Relaxed crystal structures

Li3ScBr6 (C2/m), relaxed in r2SCAN:
{"group": "C2/m", "cell": {"a": 6.844, "b": 11.785, "c": 6.679, "beta": 111.01}, "sites": [["Sc", "2a", 0, 0, 0], ["Li", "4h", 0, 0.1543, 0.5], ["Li", "2d", 0, 0.5, 0.5], ["Br", "4i", 0.2395, 0, 0.7649], ["Br", "8j", 0.239, 0.1576, 0.2591]]}

LiScBr2 (P63/mmc), relaxed in r2SCAN:
{"group": "P6_3/mmc", "cell": {"a": 3.632, "c": 14.493}, "sites": [["Li", "2a", 0, 0, 0], ["Sc", "2d", "1/3", "2/3", 0.75], ["Br", "4f", "1/3", "2/3", 0.1132]]}

LiYBr2 (P63/mmc), relaxed in r2SCAN:
{"group": "P6_3/mmc", "cell": {"a": 3.722, "c": 15.308}, "sites": [["Li", "2a", 0, 0, 0], ["Y", "2d", "1/3", "2/3", 0.75], ["Br", "4f", "1/3", "2/3", 0.1052]]}

Li3Br2Cl (P-3m1), relaxed in r2SCAN:
{"group": "P-3m1", "cell": {"a": 3.795, "c": 9.28}, "sites": [["Cl", "1a", 0, 0, 0], ["Li", "2d", "1/3", "2/3", 0.1557], ["Br", "2d", "1/3", "2/3", 0.6719], ["Li", "1b", 0, 0, 0.5]]}

LiNb3Br4 (P-1), relaxed in r2SCAN:
{"group": "P-1", "cell": {"a": 7.247, "b": 7.28, "c": 7.312, "alpha": 96.83, "beta": 97.53, "gamma": 96.17}, "sites": [["Nb", "2i", 0.2483, 0.4147, 0.5346], ["Nb", "2i", 0.5374, 0.2499, 0.414], ["Nb", "2i", 0.4097, 0.5353, 0.2493], ["Br", "2i", 0.3781, 0.123, 0.7098], ["Br", "2i", 0.7115, 0.3751, 0.1229], ["Br", "2i", 0.1188, 0.7122, 0.3703], ["Br", "2i", 0.19, 0.1878, 0.1833], ["Li", "2i", 0.1636, 0.9373, 0.8832]]}

LiMo3Se3Br (P-1), no spin, relaxed in r2SCAN:
{"group": "P-1", "cell": {"a": 6.982, "b": 6.879, "c": 6.89, "alpha": 93.65, "beta": 95.32, "gamma": 90.4}, "sites": [["Mo", "2i", 0.2505, 0.4214, 0.5466], ["Mo", "2i", 0.5515, 0.2455, 0.4172], ["Mo", "2i", 0.4131, 0.5528, 0.2449], ["Se", "2i", 0.3949, 0.128, 0.7234], ["Se", "2i", 0.721, 0.3726, 0.1291], ["Se", "2i", 0.1137, 0.731, 0.3746], ["Br", "2i", 0.2215, 0.2195, 0.196], ["Li", "2i", 0.0845, 0.9384, 0.7102]]}

Li2Ti3Br8 (P3m1), relaxed in r2SCAN:
{"group": "P3m1", "cell": {"a": 7.377, "c": 6.616}, "sites": [["Ti", "3d", 0.5338, 0.4662, 0], ["Br", "1b", "1/3", "2/3", 0.1972], ["Br", "3d", 0.8331, 0.1669, 0.2491], ["Br", "1c", "2/3", "1/3", 0.7115], ["Br", "3d", 0.1665, 0.8335, 0.7722], ["Li", "1b", "1/3", "2/3", 0.5721], ["Li", "1a", 0, 0, 0.5318]]}

LiBr (P63/mmc), relaxed in r2SCAN:
{"group": "P6_3/mmc", "cell": {"a": 3.84, "c": 6.427}, "sites": [["Li", "2a", 0, 0, 0], ["Br", "2c", "1/3", "2/3", 0.25]]}
